Relaxed crystal structures

Sc8Al24(CN)N31 (P1), no spin, relaxed in r2SCAN:
{"group": "P1", "cell": {"a": 8.592, "b": 8.607, "c": 10.079, "alpha": 90.16, "beta": 89.47, "gamma": 98.24}, "sites": [["Sc", "1a", 0, 0, 0], ["Sc", "1a", 0.2446, 0.7369, -0.0002], ["Sc", "1a", 0.5066, 0.5136, 0.9942], ["Sc", "1a", 0.7426, 0.2454, 0.0026], ["Sc", "1a", 0.8683, 0.6232, 0.4976], ["Sc", "1a", 0.1198, 0.3724, 0.5097], ["Sc", "1a", 0.37, 0.1229, 0.5092], ["Sc", "1a", 0.6212, 0.8726, 0.5004], ["Al", "1a", 0.3331, 0.3276, 0.257], ["Al", "1a", 0.5768, 0.0738, 0.2429], ["Al", "1a", 0.827, 0.8271, 0.2389], ["Al", "1a", 0.0751, 0.5751, 0.2418], ["Al", "1a", 0.1966, 0.9483, 0.738], ["Al", "1a", 0.4486, 0.7043, 0.7375], ["Al", "1a", 0.7006, 0.4517, 0.7381], ["Al", "1a", 0.9395, 0.1983, 0.7337], ["Al", "1a", 0.9918, 0.9933, 0.4904], ["Al", "1a", 0.2423, 0.7458, 0.4907], ["Al", "1a", 0.4923, 0.4944, 0.5022], ["Al", "1a", 0.7421, 0.2437, 0.4898], ["Al", "1a", 0.865, 0.6233, 0.9932], ["Al", "1a", 0.0852, 0.3859, 0.9709], ["Al", "1a", 0.3822, 0.0843, 0.9868], ["Al", "1a", 0.6243, 0.8666, 0.9928], ["Al", "1a", 0.8281, 0.832, 0.7457], ["Al", "1a", 0.0725, 0.5869, 0.7386], ["Al", "1a", 0.322, 0.3313, 0.7644], ["Al", "1a", 0.5794, 0.0794, 0.7442], ["Al", "1a", 0.7047, 0.457, 0.2482], ["Al", "1a", 0.959, 0.2091, 0.2457], ["Al", "1a", 0.2077, 0.9549, 0.2478], ["Al", "1a", 0.4567, 0.706, 0.2503], ["C", "1a", 0.3417, 0.283, 0.0602], ["N", "1a", 0.2948, 0.3595, -0.0416], ["N", "1a", 0.578, 0.0582, 0.0539], ["N", "1a", 0.8203, 0.8203, 0.0496], ["N", "1a", 0.0572, 0.5728, 0.0523], ["N", "1a", 0.189, 0.9426, 0.5493], ["N", "1a", 0.4401, 0.6961, 0.5497], ["N", "1a", 0.6935, 0.4417, 0.5499], ["N", "1a", 0.9379, 0.1897, 0.5455], ["N", "1a", 0.9947, 0.9952, 0.2947], ["N", "1a", 0.2439, 0.7431, 0.2972], ["N", "1a", 0.4964, 0.4969, 0.3065], ["N", "1a", 0.7441, 0.2449, 0.2954], ["N", "1a", 0.8648, 0.6225, 0.798], ["N", "1a", 0.0919, 0.3738, 0.7793], ["N", "1a", 0.3682, 0.1074, 0.7954], ["N", "1a", 0.6175, 0.8697, 0.7981], ["N", "1a", 0.8378, 0.8398, 0.5597], ["N", "1a", 0.0857, 0.5943, 0.5544], ["N", "1a", 0.337, 0.3405, 0.5703], ["N", "1a", 0.5897, 0.0897, 0.5592], ["N", "1a", 0.7126, 0.4652, 0.0614], ["N", "1a", 0.9657, 0.2201, 0.0573], ["N", "1a", 0.2138, 0.9546, 0.0604], ["N", "1a", 0.4659, 0.7186, 0.0635], ["N", "1a", 0.9933, 0.9986, 0.7932], ["N", "1a", 0.2416, 0.7449, 0.7928], ["N", "1a", 0.5019, 0.5064, 0.789], ["N", "1a", 0.7394, 0.2462, 0.7953], ["N", "1a", 0.8706, 0.6231, 0.2925], ["N", "1a", 0.124, 0.3727, 0.2977], ["N", "1a", 0.3731, 0.118, 0.3018], ["N", "1a", 0.6235, 0.8711, 0.2951]]}
